Relaxed structures: Fm-3m GeTe(100) on R-3m CuAlO2(01-12)

2 cells of GeTe(100) on 2 of CuAlO2(01-12), with [010] along [2-1-10]; the film is strained by −1.1% and −4.6% in the plane and +0.9% along its normal. The learned potential PET-MAD placed the film on the substrate, for up to three pairs of terminations. DFT then relaxed up to 6 Å on each side of the interface, with the rest of the substrate held and the rest of the film rigid, and the same atoms of each slab alone.

The interface (16 Al, 16 Cu, 16 Ge, 32 O and 16 Te atoms), relaxed in r2SCAN+rVV10:
96
Lattice="5.6686 0 0 0 5.8806 0 0 0 56" pbc="T T F"
O 1.416 2.818 7.504
O 4.25 2.818 7.504
Cu 1.417 1.032 7.992
Cu 4.252 1.032 7.992
Al 2.834 3.791 8.069
Al 5.668 3.791 8.069
O 1.416 5.087 8.414
O 4.251 5.087 8.414
O 2.833 3.541 9.902
O 5.668 3.541 9.902
Al 1.416 4.711 10.343
Al 4.25 4.711 10.343
Cu 0.001 1.752 10.373
Cu 2.835 1.752 10.373
O 0 5.853 10.851
O 2.834 5.853 10.851
O 1.417 4.255 12.199
O 4.251 4.255 12.199
Cu 1.417 2.466 12.709
Cu 4.252 2.466 12.709
Al 0 5.406 12.709
Al 2.834 5.406 12.709
O 1.417 0.677 13.227
O 4.252 0.677 13.227
O 0 4.937 14.549
O 2.834 4.937 14.549
Al 1.417 0.208 15.067
Al 4.252 0.208 15.067
Cu 0 3.148 15.067
Cu 2.834 3.148 15.067
O 0 1.36 15.585
O 2.834 1.36 15.585
O 1.417 5.62 16.906
O 4.252 5.62 16.906
Al 0 0.891 17.424
Al 2.834 0.891 17.424
Cu 1.417 3.832 17.424
Cu 4.252 3.832 17.424
O 1.417 2.043 17.942
O 4.252 2.043 17.942
O 0 0.422 19.264
O 2.834 0.422 19.264
Al 1.417 1.574 19.782
Al 4.252 1.574 19.782
Cu 0 4.515 19.782
Cu 2.834 4.515 19.782
O 0.002 2.725 20.294
O 2.832 2.725 20.294
O 1.417 1.12 21.643
O 4.251 1.125 21.641
Al 0.004 2.27 22.146
Al 2.83 2.269 22.147
Cu 1.417 5.218 22.124
Cu 4.251 5.223 22.102
O 1.417 3.431 22.608
O 4.251 3.436 22.577
O 2.84 1.891 24.068
O 5.661 1.892 24.068
Al 4.251 3.178 24.396
Cu 2.834 0.083 24.519
Cu 5.668 0.085 24.517
Al 1.416 3.154 24.46
O 2.843 4.174 24.941
O 5.658 4.177 24.936
Te 1.395 2.726 27.561
Te 4.23 5.773 27.552
Ge 4.195 3.05 27.703
Ge 1.364 5.874 27.664
Ge 4.207 0.018 30.363
Te 4.225 2.814 30.467
Ge 1.372 2.917 30.516
Te 1.393 5.732 30.491
Te 1.379 2.839 33.439
Te 4.214 5.779 33.439
Ge 4.193 2.924 33.619
Ge 1.358 5.864 33.619
Te 4.214 2.839 36.44
Te 1.379 5.779 36.44
Ge 1.358 2.924 36.62
Ge 4.193 5.864 36.62
Te 1.379 2.839 39.44
Te 4.214 5.779 39.44
Ge 4.193 2.924 39.62
Ge 1.358 5.864 39.62
Te 4.214 2.839 42.44
Te 1.379 5.779 42.44
Ge 1.358 2.924 42.62
Ge 4.193 5.864 42.62
Te 1.388 2.831 45.498
Te 4.222 5.771 45.498
Ge 1.353 0.003 45.663
Ge 4.187 2.943 45.663
Ge 4.149 0.092 48.318
Ge 1.315 3.032 48.318
Te 4.208 2.815 48.474
Te 1.374 5.756 48.474

The strained slab of Fm-3m GeTe(100) alone (16 Ge and 16 Te atoms), relaxed in r2SCAN+rVV10:
32
Lattice="5.6686 0 0 0 5.8806 0 0 0 34.56" pbc="T T F"
Te 1.393 2.811 6.789
Te 4.228 5.751 6.789
Ge 1.363 0.078 7.073
Ge 4.197 3.018 7.073
Ge 4.204 0.035 9.737
Ge 1.369 2.976 9.737
Te 4.22 2.842 9.818
Te 1.385 5.783 9.819
Te 1.379 2.905 12.75
Te 4.213 5.845 12.75
Ge 1.357 0.049 12.93
Ge 4.192 2.989 12.93
Te 4.213 2.905 15.75
Te 1.379 5.845 15.75
Ge 4.192 0.049 15.931
Ge 1.357 2.989 15.931
Te 1.379 2.905 18.751
Te 4.213 5.845 18.751
Ge 1.357 0.049 18.931
Ge 4.192 2.989 18.931
Te 4.213 2.905 21.751
Te 1.379 5.845 21.751
Ge 4.192 0.049 21.931
Ge 1.357 2.989 21.931
Te 1.387 2.897 24.809
Te 4.221 5.837 24.809
Ge 1.352 0.069 24.974
Ge 4.186 3.009 24.974
Ge 4.148 0.157 27.628
Ge 1.314 3.098 27.628
Te 4.207 2.881 27.785
Te 1.373 5.821 27.785
